Relaxed point defects in Be2Sn2AsP3 (C2)

Each is one defect in a periodic cell, named by the atoms that it adds and removes. Nearby atoms may have rearranged, and its site needn't be the most stable one. Unless it was free, the lattice is the bulk crystal's, which may come from another functional.

O in place of one P atom (As6Be12OP17Sn12, charge -3), loosely relaxed in r2SCAN:
48
Lattice="-3.7053 8.189 -4.8905 3.7053 8.189 4.8905 4.8292 0 -9.7912" pbc="T T T"
Be 2.111 8.479 -12.824
O 2.928 9.55 -12.176
As 4.774 1.117 -9.82
As 4.651 11.902 -9.84
As 4.737 6.595 -9.749
Sn 2.73 8.434 -9.36
Sn 2.964 2.851 -9.11
Sn 2.967 13.763 -9.035
P 1.013 6.836 -8.18
Be 5.388 5.485 -7.886
Be 5.379 10.933 -7.866
Be -0.678 8.169 -7.846
P 3.574 4.416 -7.27
P 3.575 9.85 -7.314
P 3.746 15.466 -7.269
Be 1.738 5.418 -6.746
Be 1.764 10.962 -6.739
P 6.167 6.85 -6.311
P 0.049 9.598 -6.325
P 6.14 12.341 -6.339
Sn 4.675 2.731 -5.492
Sn 4.245 8.275 -5.513
Sn 4.252 13.792 -5.43
As 2.434 6.528 -4.86
As 2.516 1.15 -4.843
As 2.407 12.031 -4.841
Sn 0.565 8.217 -4.263
Sn 0.529 13.734 -4.25
Sn 0.602 2.769 -4.245
P -1.355 6.788 -3.46
P 4.769 9.587 -3.395
P 4.705 4.213 -3.301
Be 3.054 10.901 -2.969
Be 3.039 5.517 -2.909
P 1.21 9.856 -2.454
P 1.18 4.441 -2.434
P 1.157 15.326 -2.407
Be -0.872 10.618 -2.205
Be -0.66 5.46 -1.851
Be 5.543 8.241 -1.814
P 3.772 6.935 -1.409
P 3.74 12.283 -1.428
Sn 1.81 2.824 -0.624
Sn 1.78 8.267 -0.575
Sn 1.747 13.62 -0.615
P 2.287 4.17 1.448
P 2.302 9.626 1.492
Be 3.006 8.198 2.998

O in place of one P atom (As6Be12OP17Sn12, charge -2, atomic moments summing to 0.6 μB), loosely relaxed in r2SCAN:
48
Lattice="-3.7053 8.189 -4.8905 3.7053 8.189 4.8905 4.8292 0 -9.7912" pbc="T T T"
Be 2.095 8.49 -12.796
O 2.887 9.568 -12.117
P 2.448 4.149 -11.23
As 4.789 1.109 -9.822
As 4.692 6.654 -9.764
As 4.668 11.911 -9.841
Sn 2.737 8.489 -9.29
Sn 2.978 2.828 -9.123
Sn 2.986 13.771 -9.062
P 1.052 6.837 -8.216
Be 5.385 5.498 -7.885
Be 5.4 10.936 -7.873
Be -0.668 8.153 -7.832
P 3.591 9.875 -7.293
P 3.736 15.466 -7.279
P 3.64 4.346 -7.243
Be 1.785 5.407 -6.738
Be 1.772 10.961 -6.727
P 6.172 6.862 -6.323
P 0.055 9.598 -6.324
Sn 4.252 8.274 -5.503
Sn 4.26 13.787 -5.457
Sn 4.58 2.641 -5.413
As 2.434 6.536 -4.867
As 2.452 1.115 -4.823
As 2.414 12.04 -4.844
Sn 0.562 8.22 -4.263
Sn 0.535 13.734 -4.257
Sn 0.574 2.791 -4.243
P -1.364 6.798 -3.461
P 4.766 9.594 -3.396
P 4.736 4.192 -3.328
Be 3.051 10.906 -2.973
Be 3.037 5.494 -2.942
P 1.197 9.866 -2.457
P 1.179 4.447 -2.433
P 1.165 15.319 -2.413
Be -0.901 10.632 -2.18
Be -0.667 5.476 -1.857
Be 5.524 8.227 -1.831
P 3.766 6.908 -1.435
P 3.746 12.294 -1.437
Sn 1.81 2.821 -0.633
Sn 1.788 8.272 -0.6
Sn 1.752 13.631 -0.62
P 2.278 4.186 1.427
P 2.302 9.615 1.481
Be 3.021 8.2 2.994

O in place of one P atom (As6Be12OP17Sn12, atomic moments summing to 0.6 μB), loosely relaxed in r2SCAN:
48
Lattice="-3.7053 8.189 -4.8905 3.7053 8.189 4.8905 4.8292 0 -9.7912" pbc="T T T"
Be 1.766 8.175 -12.825
P 2.452 9.652 -11.335
P 2.487 4.09 -11.236
As 4.739 6.509 -9.738
Sn 2.93 8.301 -9.219
Sn 3.022 13.726 -9.174
Sn 3.02 2.777 -9.107
P 1.166 6.762 -8.285
Be -0.567 8.134 -7.907
Be 5.482 10.892 -7.913
Be 5.068 5.369 -7.685
P 3.62 9.878 -7.371
P 3.635 15.318 -7.325
O 3.723 4.643 -7.062
Be 2.248 5.351 -6.82
Be 1.766 10.899 -6.832
P 0.239 4.114 -6.398
P 6.154 6.816 -6.38
P 0.075 9.566 -6.376
Sn 4.228 2.955 -5.669
Sn 4.291 8.284 -5.523
Sn 4.267 13.682 -5.502
As 2.469 1.122 -4.941
As 2.467 6.562 -4.885
As 2.368 11.989 -4.904
Sn 0.571 2.774 -4.277
Sn 0.59 8.248 -4.286
Sn 0.483 13.677 -4.256
P 4.767 4.145 -3.498
P -1.335 6.849 -3.439
P 4.75 9.571 -3.42
Be 3.065 5.463 -2.997
Be 3.065 10.901 -2.992
P 1.241 15.307 -2.488
P 1.211 4.395 -2.45
P 1.202 9.851 -2.438
Be -0.646 5.439 -1.888
Be 5.478 8.174 -1.901
Be -0.642 10.932 -1.926
P 3.76 6.85 -1.447
Sn 1.967 13.705 -0.667
Sn 1.828 2.757 -0.635
Sn 1.797 8.2 -0.609
As -0.014 1.021 -0.05
As 0.06 12.021 -0.029
P 2.347 9.551 1.445
P 2.192 4.121 1.478
Be 3.056 8.124 2.942

O in place of one P atom (As6Be12OP17Sn12, charge -1), loosely relaxed in r2SCAN:
48
Lattice="-3.7053 8.189 -4.8905 3.7053 8.189 4.8905 4.8292 0 -9.7912" pbc="T T T"
Be 2.047 8.536 -12.735
O 2.711 9.671 -11.948
P 2.476 4.149 -11.226
Sn 0.886 10.706 -10.266
As 4.651 6.703 -9.769
As 4.7 11.922 -9.835
Sn 2.736 8.517 -9.191
Sn 2.993 2.807 -9.13
Sn 3.021 13.78 -9.08
P 1.087 12.344 -8.263
P 1.093 6.808 -8.219
Be 5.395 5.5 -7.871
Be 5.442 10.932 -7.877
Be -0.642 8.136 -7.82
P 3.628 9.892 -7.26
P 3.744 15.466 -7.278
P 3.733 4.248 -7.198
Be 1.846 5.365 -6.71
Be 1.799 10.962 -6.714
P 0.054 4.111 -6.322
P 6.195 6.867 -6.327
P 0.078 9.598 -6.331
Sn 4.282 8.266 -5.481
Sn 4.283 13.777 -5.472
As 2.454 6.536 -4.869
As 2.445 1.077 -4.819
As 2.429 12.048 -4.839
Sn 0.574 8.22 -4.273
Sn 0.55 13.736 -4.261
Sn 0.58 2.801 -4.24
P -1.373 6.845 -3.44
P 4.766 9.601 -3.386
Be 3.058 5.463 -2.972
Be 3.035 10.91 -2.961
P 1.194 4.454 -2.436
P 1.154 9.868 -2.446
P 1.187 15.316 -2.416
Be -0.961 10.665 -2.131
Be -0.665 5.5 -1.862
Be 5.518 8.211 -1.845
P 3.774 6.879 -1.455
Sn 1.831 2.823 -0.646
Sn 1.803 8.271 -0.608
Sn 1.777 13.658 -0.606
As -0.011 1.104 -0.026
P 2.283 4.2 1.408
P 2.329 9.602 1.478
Be 3.05 8.197 2.998

O in place of one P atom (As16Be32OP47Sn32, charge +1), relaxed in r2SCAN:
128
Lattice="4.8292 10.9186 -9.7912 -4.8292 10.9186 9.7912 14.6545 0 -4.9058" pbc="T T T"
Be 16.444 10.915 -11.694
P 14.744 9.595 -11.263
Sn 12.807 10.99 -10.434
As 10.973 9.278 -9.8
Sn 15.221 8.26 -9.176
Sn 9.12 10.979 -9.175
Sn 15.215 13.732 -9.165
P 13.287 6.866 -8.341
P 7.169 9.657 -8.282
P 13.27 12.325 -8.333
Be 11.58 8.192 -7.9
Be 11.508 13.656 -7.866
Be 5.639 11.222 -7.586
P 15.844 4.424 -7.37
P 9.731 7.142 -7.358
P 15.848 9.88 -7.357
P 3.692 9.959 -7.292
P 9.598 12.594 -7.311
P 15.836 15.339 -7.337
Be 14.01 5.468 -6.8
Be 7.885 8.187 -6.813
Be 14.006 10.928 -6.792
Be 13.985 16.387 -6.779
Be 7.515 13.355 -6.731
P 12.315 4.137 -6.377
P 6.197 6.86 -6.359
P 12.32 9.582 -6.374
O 6.196 12.315 -6.369
P 12.288 15.042 -6.358
Sn 10.378 5.524 -5.537
Sn 4.254 8.245 -5.536
Sn 10.408 11 -5.544
Sn 4.275 13.71 -5.549
Sn 10.341 16.414 -5.527
As 8.542 3.823 -4.889
As 2.415 6.549 -4.885
As 8.544 9.297 -4.94
As 2.451 11.986 -4.888
As 8.457 14.673 -4.928
Sn 12.8 2.784 -4.306
Sn 6.682 5.522 -4.273
Sn 12.813 8.262 -4.278
Sn 6.702 10.985 -4.302
Sn 12.795 13.717 -4.271
Sn 6.702 16.464 -4.271
Sn 12.834 19.222 -4.241
P 4.752 9.612 -3.46
P 4.772 15.038 -3.454
P 10.874 1.406 -3.434
P 4.747 4.135 -3.434
P 10.872 6.866 -3.45
P 10.858 12.322 -3.44
P 10.873 17.788 -3.442
Be 9.162 2.733 -2.992
Be 3.047 5.468 -2.987
Be 9.147 8.195 -2.971
Be 3.049 10.927 -2.971
Be 9.152 13.664 -3.016
Be 3.016 16.391 -2.998
Be 9.169 19.118 -2.994
P 7.311 1.69 -2.453
P 13.427 9.879 -2.456
P 7.291 12.628 -2.484
P 13.429 15.334 -2.454
P 7.312 7.135 -2.446
P 7.313 18.075 -2.448
Be 5.466 2.731 -1.893
Be 11.584 5.461 -1.872
Be 5.491 8.188 -1.871
Be 11.588 10.927 -1.893
Be 5.456 13.651 -1.887
Be 11.587 16.383 -1.901
Be 5.466 19.113 -1.894
P 3.776 1.401 -1.464
P 9.893 4.13 -1.465
P 9.896 9.589 -1.463
P 3.773 12.321 -1.453
P 9.891 15.047 -1.485
P 3.765 17.79 -1.455
P 3.776 6.85 -1.446
Sn 1.835 2.804 -0.65
Sn 7.955 5.52 -0.614
Sn 1.854 8.266 -0.626
Sn 7.959 10.975 -0.631
Sn 1.841 13.717 -0.615
Sn 7.972 16.45 -0.64
Sn 1.829 19.213 -0.59
As 6.111 3.811 0.009
As 0.012 6.558 -0.001
As 6.117 9.281 0.021
As -0.003 12.014 0.011
As 6.133 14.743 -0.005
As 0.002 17.486 0.022
As 0.049 1.096 0.115
Sn 10.38 8.262 0.637
Sn 4.262 10.989 0.637
Sn 10.388 13.721 0.606
Sn 4.264 16.439 0.618
Sn 4.242 5.483 0.66
P 2.284 4.063 1.488
P 8.446 6.864 1.465
P 2.329 9.596 1.467
P 8.457 12.326 1.464
P 2.333 15.054 1.468
Be 0.643 5.469 1.893
Be 6.742 8.185 1.924
Be 0.624 10.928 1.909
Be 6.747 13.652 1.898
Be 0.625 16.383 1.912
P -1.191 4.396 2.425
P 4.898 12.608 2.45
P 4.88 7.13 2.453
P 11.017 9.886 2.45
Be 3.05 8.195 3.012
Be 3.055 13.651 3.009
Be 9.188 10.92 3.05
P 1.357 6.86 3.43
P 7.486 9.594 3.446
P 1.362 12.32 3.432
Sn -0.567 8.266 4.267
Sn 5.55 10.99 4.268
Sn -0.567 13.717 4.268
As -2.414 6.565 4.903
As 3.707 9.287 4.903
As -2.411 12.016 4.904
Sn 1.851 10.991 5.52
P -0.083 9.597 6.357
Be -1.787 10.929 6.803

O in place of one P atom (As6Be12OP17Sn12, charge +1), relaxed in HSE06:
48
Lattice="-3.7053 8.189 -4.8905 3.7053 8.189 4.8905 4.8292 0 -9.7912" pbc="T T T"
Be 1.944 8.496 -12.477
P 2.486 4.129 -11.276
O 2.496 9.583 -11.254
As 4.754 11.963 -9.83
As 4.874 1.099 -9.678
Sn 2.955 2.78 -9.197
Sn 3.012 8.269 -9.227
Sn 3.058 13.804 -9.149
P 1.08 6.868 -8.369
P 1.14 12.333 -8.348
Be 5.467 5.477 -7.894
Be -0.633 8.175 -7.881
Be 5.491 10.932 -7.936
P 3.658 4.379 -7.375
P 3.623 9.91 -7.407
P 3.717 15.428 -7.292
Be 1.8 5.453 -6.781
Be 1.777 10.921 -6.801
P 0.05 4.156 -6.375
P 6.21 6.887 -6.373
P 0.071 9.59 -6.365
Sn 4.263 8.26 -5.555
Sn 4.328 2.799 -5.549
Sn 4.255 13.703 -5.537
As 2.487 1.067 -4.915
As 2.425 6.555 -4.911
As 2.398 11.998 -4.895
Sn 0.607 2.828 -4.302
Sn 0.561 8.246 -4.279
Sn 0.526 13.668 -4.23
P -1.387 6.911 -3.39
P 4.713 9.59 -3.439
Be 3.068 5.455 -3.035
Be 2.97 10.921 -2.98
P 1.227 4.428 -2.474
P 1.213 15.32 -2.453
P 1.064 9.858 -2.406
Be -0.634 5.459 -1.934
Be 5.503 8.171 -1.921
Be -1.024 10.624 -1.834
P 3.808 6.814 -1.464
Sn 1.838 2.809 -0.652
Sn 1.901 8.264 -0.644
Sn 1.804 13.719 -0.605
As 0.018 6.575 -0.058
P 2.274 4.066 1.483
P 2.402 9.591 1.458
Be 3.108 8.204 3.037

O in place of one P atom (As6Be12OP17Sn12, charge -1), loosely relaxed in HSE06:
48
Lattice="-3.7053 8.189 -4.8905 3.7053 8.189 4.8905 4.8292 0 -9.7912" pbc="T T T"
Be 2.054 8.537 -12.749
O 2.714 9.67 -11.958
P 2.477 4.152 -11.218
Sn 0.882 10.704 -10.258
As 4.641 6.71 -9.766
As 4.704 11.925 -9.838
Sn 2.735 8.52 -9.176
Sn 3.012 2.811 -9.123
Sn 3.038 13.763 -9.067
P 1.084 12.344 -8.267
P 1.092 6.805 -8.226
Be 5.396 5.505 -7.869
Be 5.446 10.944 -7.88
Be -0.643 8.135 -7.823
P 3.631 9.906 -7.261
P 3.735 15.465 -7.282
P 3.742 4.247 -7.189
Be 1.849 5.364 -6.712
Be 1.798 10.966 -6.715
P 0.055 4.111 -6.321
P 6.195 6.862 -6.311
P 0.078 9.597 -6.331
Sn 4.272 8.267 -5.488
Sn 4.268 13.772 -5.48
As 2.453 6.534 -4.87
As 2.435 1.077 -4.817
As 2.427 12.048 -4.838
Sn 0.586 8.226 -4.262
Sn 0.557 13.733 -4.257
Sn 0.572 2.806 -4.231
P -1.366 6.844 -3.448
P 4.778 9.6 -3.392
Be 3.056 5.465 -2.97
Be 3.044 10.91 -2.966
P 1.196 4.453 -2.429
P 1.162 9.875 -2.447
P 1.189 15.314 -2.414
Be -0.958 10.661 -2.144
Be -0.665 5.504 -1.861
Be 5.512 8.208 -1.842
P 3.766 6.88 -1.446
Sn 1.822 2.817 -0.643
Sn 1.789 8.27 -0.617
Sn 1.768 13.65 -0.607
As -0.012 1.099 -0.034
P 2.283 4.204 1.406
P 2.323 9.596 1.473
Be 3.047 8.191 2.994

O in place of one P atom (As6Be12OP17Sn12, charge -2, atomic moments summing to 0.6 μB), loosely relaxed in HSE06:
48
Lattice="-3.7053 8.189 -4.8905 3.7053 8.189 4.8905 4.8292 0 -9.7912" pbc="T T T"
Be 2.103 8.491 -12.806
O 2.893 9.566 -12.124
P 2.446 4.154 -11.223
As 4.786 1.105 -9.827
As 4.68 6.654 -9.763
As 4.662 11.918 -9.836
Sn 2.731 8.494 -9.286
Sn 2.983 2.832 -9.122
Sn 2.988 13.762 -9.051
P 1.051 6.835 -8.218
Be 5.388 5.504 -7.885
Be 5.398 10.944 -7.872
Be -0.67 8.151 -7.835
P 3.59 9.881 -7.291
P 3.732 15.463 -7.282
P 3.646 4.351 -7.239
Be 1.788 5.408 -6.74
Be 1.771 10.966 -6.726
P 6.175 6.856 -6.309
P 0.055 9.598 -6.328
Sn 4.255 8.277 -5.503
Sn 4.252 13.787 -5.463
Sn 4.581 2.645 -5.411
As 2.437 6.538 -4.871
As 2.452 1.115 -4.822
As 2.415 12.042 -4.843
Sn 0.565 8.224 -4.262
Sn 0.535 13.733 -4.262
Sn 0.563 2.789 -4.241
P -1.359 6.795 -3.466
P 4.775 9.593 -3.397
P 4.732 4.192 -3.332
Be 3.058 10.905 -2.976
Be 3.035 5.496 -2.944
P 1.206 9.865 -2.454
P 1.182 4.44 -2.434
P 1.164 15.313 -2.412
Be -0.895 10.627 -2.19
Be -0.665 5.474 -1.858
Be 5.521 8.224 -1.828
P 3.76 6.908 -1.432
P 3.746 12.296 -1.436
Sn 1.81 2.819 -0.63
Sn 1.785 8.27 -0.594
Sn 1.749 13.626 -0.62
P 2.281 4.189 1.428
P 2.296 9.615 1.484
Be 3.019 8.195 2.993

O in place of one P atom (As6Be12OP17Sn12, charge -3), loosely relaxed in HSE06:
48
Lattice="-3.7053 8.189 -4.8905 3.7053 8.189 4.8905 4.8292 0 -9.7912" pbc="T T T"
Be 2.121 8.476 -12.836
O 2.94 9.545 -12.192
P 2.43 4.156 -11.222
As 4.77 1.116 -9.825
As 4.644 11.911 -9.833
As 4.728 6.595 -9.741
Sn 2.72 8.437 -9.363
Sn 2.975 2.856 -9.109
Sn 2.964 13.753 -9.025
P 1.013 6.838 -8.181
Be 5.391 5.488 -7.884
Be 5.378 10.939 -7.864
Be -0.682 8.165 -7.844
P 3.574 4.428 -7.268
P 3.574 9.855 -7.316
P 3.741 15.464 -7.273
Be 1.736 5.422 -6.747
Be 1.763 10.964 -6.739
P 6.165 6.846 -6.296
P 0.046 9.6 -6.325
Sn 4.681 2.741 -5.499
Sn 4.24 8.282 -5.513
Sn 4.247 13.8 -5.433
As 2.434 6.528 -4.861
As 2.522 1.146 -4.839
As 2.415 12.031 -4.843
Sn 0.57 8.222 -4.262
Sn 0.537 13.731 -4.256
Sn 0.598 2.763 -4.249
P -1.347 6.781 -3.464
P 4.779 9.586 -3.395
P 4.7 4.21 -3.305
Be 3.063 10.901 -2.972
Be 3.035 5.513 -2.911
P 1.223 9.854 -2.45
P 1.177 4.433 -2.435
P 1.152 15.319 -2.407
Be -0.863 10.612 -2.216
Be -0.659 5.459 -1.845
Be 5.541 8.239 -1.808
P 3.765 6.933 -1.41
P 3.735 12.286 -1.425
Sn 1.806 2.823 -0.619
Sn 1.777 8.265 -0.572
Sn 1.738 13.62 -0.618
P 2.294 4.173 1.451
P 2.298 9.627 1.495
Be 3.002 8.193 2.999
